Relaxed crystal structures

Gd2MgTiO6 (P21/c), relaxed in r2SCAN:
{"group": "P2_1/n", "cell": {"a": 5.354, "b": 5.606, "c": 7.683, "beta": 90.19}, "sites": [["Gd", "4e", 0.9845, 0.0618, 0.2513], ["Mg", "2b", 0.5, 0, 0], ["Ti", "2c", 0, 0.5, 0], ["O", "4e", 0.1039, 0.4642, 0.2434], ["O", "4e", 0.7046, 0.3085, 0.0518], ["O", "4e", 0.6892, 0.293, 0.4436]]}

Gd2ZnTiO6 (P21/c), relaxed in r2SCAN:
{"group": "P2_1/n", "cell": {"a": 5.356, "b": 5.66, "c": 7.683, "beta": 90.47}, "sites": [["Gd", "4e", 0.9825, 0.0665, 0.2516], ["Zn", "2b", 0.5, 0, 0], ["Ti", "2c", 0, 0.5, 0], ["O", "4e", 0.1086, 0.4617, 0.2423], ["O", "4e", 0.7036, 0.3137, 0.0528], ["O", "4e", 0.6834, 0.2925, 0.4413]]}

Gd2ZnGeO6 (P21/c), relaxed in r2SCAN:
{"group": "P2_1/n", "cell": {"a": 5.328, "b": 5.594, "c": 7.611, "beta": 90.26}, "sites": [["Gd", "4e", 0.9833, 0.0643, 0.2506], ["Zn", "2b", 0.5, 0, 0], ["Ge", "2c", 0, 0.5, 0], ["O", "4e", 0.1003, 0.4676, 0.2383], ["O", "4e", 0.7108, 0.3147, 0.0488], ["O", "4e", 0.6829, 0.2869, 0.4454]]}
